Relaxed structures: I4/mcm Ta2B(101) on R-3m B(10-11)

4 cells of Ta2B(101) on 4 of B(10-11), with [1-1-1] along [1-210]; the film is strained by +3.2% and −4.0% in the plane and +0.4% along its normal. The learned potential PET-MAD placed the film on the substrate, for up to three pairs of terminations. DFT then relaxed up to 6 Å on each side of the interface, with the rest of the substrate held and the rest of the film rigid, and the same atoms of each slab alone.

The interface (220 B and 56 Ta atoms), relaxed in r2SCAN+rVV10:
276
Lattice="4.896 0 0 0 17.6101 0 0 0 40.96" pbc="T T F"
B 2.449 1.077 6.7
B 2.45 2.673 6.748
B 0.001 5.48 6.7
B 0.002 7.075 6.748
B 2.449 9.882 6.7
B 2.45 11.478 6.748
B 0.001 14.285 6.7
B 0.002 15.88 6.748
B 0.896 1.88 7.136
B 3.997 1.881 7.137
B 1.549 6.283 7.137
B 3.344 6.282 7.136
B 0.896 10.685 7.136
B 3.997 10.686 7.137
B 1.549 15.088 7.137
B 3.344 15.087 7.136
B 1.558 0.407 7.995
B 3.336 0.406 7.996
B 0.888 4.809 7.996
B 4.006 4.809 7.995
B 1.558 9.212 7.995
B 3.336 9.211 7.996
B 0.888 13.614 7.996
B 4.006 13.614 7.995
B 1.574 3.313 8.061
B 3.324 3.313 8.062
B 0.876 7.715 8.062
B 4.022 7.715 8.061
B 1.574 12.118 8.061
B 3.324 12.118 8.062
B 0.876 16.52 8.062
B 4.022 16.52 8.061
B 1.007 1.838 8.927
B 3.891 1.838 8.928
B 1.443 6.241 8.928
B 3.455 6.24 8.927
B 1.007 10.643 8.927
B 3.891 10.643 8.928
B 1.443 15.046 8.928
B 3.455 15.045 8.927
B 2.448 0.91 9.412
B 0 5.313 9.412
B 2.448 9.715 9.412
B 0 14.118 9.412
B 2.448 2.693 9.498
B 0 7.095 9.498
B 2.448 11.498 9.498
B 0 15.9 9.498
B 0.001 2.365 10.534
B 2.449 6.767 10.534
B 0.001 11.17 10.534
B 2.449 15.572 10.534
B 0 4.169 10.627
B 2.448 8.572 10.627
B 0 12.974 10.627
B 2.448 17.377 10.627
B 1.443 3.222 11.11
B 3.453 3.222 11.11
B 1.005 7.624 11.11
B 3.891 7.624 11.11
B 1.443 12.027 11.11
B 3.453 12.027 11.11
B 1.005 16.429 11.11
B 3.891 16.429 11.11
B 1.577 0.247 12.037
B 3.319 0.247 12.037
B 0.871 1.752 11.957
B 4.025 1.752 11.957
B 0.871 4.649 12.037
B 4.025 4.649 12.037
B 1.577 6.155 11.957
B 3.319 6.155 11.957
B 1.577 9.052 12.037
B 3.319 9.052 12.037
B 0.871 10.557 11.957
B 4.025 10.557 11.957
B 0.871 13.454 12.037
B 4.025 13.454 12.037
B 1.577 14.96 11.957
B 3.319 14.96 11.957
B 1.443 3.18 12.884
B 3.453 3.18 12.884
B 1.005 7.582 12.884
B 3.891 7.582 12.884
B 1.443 11.985 12.884
B 3.453 11.985 12.884
B 1.005 16.387 12.884
B 3.891 16.387 12.884
B 0 2.237 13.386
B 2.448 6.639 13.386
B 0 11.042 13.386
B 2.448 15.444 13.386
B 0 4.024 13.478
B 2.448 8.427 13.478
B 0 12.829 13.478
B 2.448 17.232 13.478
B 2.448 3.739 14.532
B 0 8.141 14.532
B 2.448 12.544 14.532
B 0 16.946 14.532
B 0 1.123 14.624
B 2.448 5.526 14.624
B 0 9.928 14.624
B 2.448 14.331 14.624
B 1.443 0.18 15.126
B 3.453 0.18 15.126
B 1.005 4.583 15.126
B 3.891 4.583 15.126
B 1.443 8.985 15.126
B 3.453 8.985 15.126
B 1.005 13.388 15.126
B 3.891 13.388 15.126
B 1.577 3.114 15.973
B 3.319 3.114 15.973
B 0.871 7.516 15.973
B 4.025 7.516 15.973
B 1.577 11.919 15.973
B 3.319 11.919 15.973
B 0.871 16.321 15.973
B 4.025 16.321 15.973
B 0.871 1.608 16.053
B 4.025 1.608 16.053
B 1.577 6.01 16.053
B 3.319 6.01 16.053
B 0.871 10.413 16.053
B 4.025 10.413 16.053
B 1.577 14.815 16.053
B 3.319 14.815 16.053
B 1.443 0.139 16.899
B 3.453 0.139 16.899
B 1.005 4.541 16.899
B 3.891 4.541 16.899
B 1.443 8.944 16.899
B 3.453 8.944 16.899
B 1.005 13.346 16.899
B 3.891 13.346 16.899
B 2.444 3.602 17.398
B 4.891 7.999 17.404
B 2.46 12.412 17.384
B 0.003 16.804 17.422
B 0.005 0.98 17.482
B 2.437 5.384 17.492
B 0.003 9.791 17.483
B 2.448 14.189 17.501
B 2.453 0.681 18.51
B 2.466 9.52 18.508
B 2.462 2.486 18.623
B 4.891 5.109 18.564
B 2.469 11.301 18.6
B 4.86 13.897 18.566
B 4.88 6.893 18.654
B 4.872 15.707 18.712
B 1 10.369 19.029
B 1.018 1.498 19.093
B 3.905 1.524 19.083
B 1.467 5.924 19.115
B 3.397 14.731 19.108
B 3.465 5.946 19.215
B 3.884 10.362 19.151
B 1.405 14.707 19.185
B 3.322 0.065 19.911
B 1.564 8.925 19.905
B 1.594 0.032 20.018
B 3.352 2.953 20.049
B 0.887 4.473 20.027
B 4.052 4.479 20.034
B 0.919 7.39 20.026
B 3.296 8.919 20.045
B 1.534 11.799 19.954
B 0.779 13.258 19.981
B 3.984 13.318 20.003
B 1.597 2.951 20.075
B 4.044 7.406 20.134
B 3.287 11.81 20.063
B 3.922 16.143 20.082
B 0.833 16.123 20.206
B 0.94 1.495 20.802
B 4.008 1.482 20.842
B 0.883 10.381 20.754
B 3.193 14.642 20.841
B 1.565 5.932 20.868
B 3.933 10.386 20.94
B 1.491 14.554 20.897
B 3.43 5.946 21.041
B 2.27 9.55 21.332
B 2.624 0.556 21.405
B 2.438 2.333 21.465
B 0.028 4.941 21.518
B 0.19 6.95 21.51
B 2.347 11.325 21.469
B 3.927 15.754 21.917
B 0.628 15.444 21.988
Ta 4.639 13.331 22.254
Ta 2.267 4.368 22.598
Ta 0.781 17.559 22.604
Ta 3.492 8.54 22.781
B 3.087 16.977 22.82
B 2.113 12.345 22.882
B 0.932 7.918 23.026
B 4.816 3.773 23.133
Ta 1.032 10.265 23.201
Ta 2.302 14.675 23.183
Ta 3.477 1.642 23.368
Ta 4.657 6.016 23.509
Ta 3.511 11.06 24.449
Ta 4.731 15.471 24.358
Ta 1.051 2.221 24.502
Ta 2.236 6.631 24.587
B 1.002 4.533 24.759
B 2.384 9.036 24.935
B 3.624 13.448 24.941
B 4.813 0.204 24.953
Ta 1.054 12.776 24.98
Ta 3.456 4.006 25.14
Ta 2.273 17.203 25.056
Ta 4.757 8.4 25.157
Ta 2.268 14.868 26.318
Ta 3.51 1.657 26.377
Ta 4.758 6.053 26.417
Ta 1.053 10.505 26.361
B 3.442 9.863 26.537
B 4.654 14.238 26.459
B 1.002 1.016 26.562
B 2.33 5.487 26.723
Ta 1.093 3.422 26.98
Ta 2.313 7.845 27.026
Ta 3.537 12.228 26.971
Ta 4.757 16.593 26.977
Ta 3.571 4.053 28.218
Ta 4.795 8.455 28.218
Ta 1.123 12.857 28.218
Ta 2.347 17.26 28.218
B 2.35 2.009 28.535
B 3.575 6.412 28.535
B 4.798 10.814 28.535
B 1.127 15.217 28.535
Ta 4.809 1.426 28.834
Ta 1.137 5.829 28.834
Ta 2.361 10.231 28.834
Ta 3.586 14.634 28.834
Ta 1.143 3.508 30.103
Ta 2.367 7.911 30.103
Ta 3.591 12.313 30.103
Ta 4.815 16.716 30.103
B 3.517 2.873 30.277
B 4.741 7.276 30.277
B 1.069 11.678 30.277
B 2.293 16.081 30.277
Ta 2.406 0.833 30.738
Ta 3.63 5.235 30.738
Ta 4.854 9.638 30.738
Ta 1.182 14.04 30.738
Ta 4.874 1.575 31.892
Ta 1.202 5.977 31.892
Ta 2.426 10.38 31.892
Ta 3.65 14.783 31.892
B 0.119 3.942 32.384
B 1.343 8.345 32.384
B 2.567 12.747 32.384
B 3.791 17.149 32.384
Ta 2.494 3.241 32.576
Ta 3.717 7.644 32.576
Ta 0.045 12.046 32.576
Ta 1.27 16.449 32.576
B 4.78 0.307 33.868
Ta 2.508 0.861 33.859
B 1.108 4.71 33.868
Ta 3.732 5.263 33.859
B 2.332 9.112 33.868
Ta 0.06 9.665 33.859
B 3.556 13.515 33.868
Ta 1.284 14.068 33.859
Ta 0.032 2.66 34.349
Ta 1.256 7.062 34.349
Ta 2.48 11.465 34.349
Ta 3.704 15.867 34.349

The strained slab of I4/mcm Ta2B(101) alone (28 B and 56 Ta atoms), relaxed in r2SCAN+rVV10:
84
Lattice="4.896 0 0 0 17.6101 0 0 0 25.6" pbc="T T F"
Ta 2.041 3.963 6.982
Ta 3.265 8.366 6.982
Ta 4.489 12.768 6.982
Ta 0.817 17.171 6.982
Ta 3.325 1.34 7.537
B 4.635 3.473 7.463
Ta 4.55 5.742 7.537
B 0.964 7.876 7.464
Ta 0.877 10.145 7.537
B 2.188 12.278 7.464
Ta 2.101 14.547 7.537
B 3.412 16.68 7.464
Ta 0.862 1.864 8.738
Ta 2.086 6.266 8.738
Ta 3.31 10.669 8.738
Ta 4.534 15.072 8.738
B 0.71 4.211 8.965
B 1.933 8.613 8.963
B 3.157 13.015 8.964
B 4.381 17.418 8.964
Ta 3.246 3.721 9.377
Ta 4.469 8.123 9.377
Ta 0.797 12.526 9.377
Ta 2.021 16.929 9.377
Ta 3.367 1.37 10.612
Ta 4.591 5.772 10.612
Ta 0.919 10.175 10.612
Ta 2.143 14.577 10.612
B 0.944 0.825 10.986
B 2.167 5.227 10.985
B 3.392 9.63 10.986
B 4.615 14.033 10.986
Ta 0.917 3.174 11.23
Ta 2.142 7.577 11.23
Ta 3.366 11.979 11.23
Ta 4.59 16.382 11.23
Ta 3.394 3.756 12.477
Ta 4.618 8.158 12.477
Ta 0.946 12.561 12.477
Ta 2.17 16.963 12.477
B 2.174 1.712 12.794
B 3.398 6.115 12.794
B 4.622 10.517 12.794
B 0.95 14.92 12.794
Ta 4.633 1.129 13.093
Ta 0.961 5.532 13.093
Ta 2.185 9.934 13.093
Ta 3.409 14.337 13.093
Ta 0.966 3.211 14.363
Ta 2.19 7.614 14.363
Ta 3.414 12.016 14.363
Ta 4.638 16.419 14.363
B 3.34 2.576 14.537
B 4.564 6.979 14.537
B 0.892 11.381 14.537
B 2.116 15.784 14.537
Ta 2.229 0.536 14.997
Ta 3.454 4.938 14.997
Ta 4.678 9.341 14.997
Ta 1.006 13.743 14.997
Ta 4.697 1.278 16.152
Ta 1.025 5.681 16.152
Ta 2.249 10.083 16.152
Ta 3.473 14.486 16.152
B 4.838 3.645 16.644
B 1.166 8.048 16.644
B 2.39 12.45 16.644
B 3.614 16.853 16.644
Ta 2.317 2.945 16.836
Ta 3.541 7.347 16.836
Ta 4.765 11.749 16.836
Ta 1.093 16.152 16.836
B 4.603 0.01 18.128
Ta 2.331 0.564 18.119
B 0.931 4.413 18.128
Ta 3.555 4.966 18.119
B 2.155 8.815 18.128
Ta 4.779 9.369 18.119
B 3.379 13.218 18.128
Ta 1.107 13.771 18.119
Ta 4.751 2.363 18.609
Ta 1.079 6.766 18.609
Ta 2.303 11.168 18.609
Ta 3.527 15.571 18.609
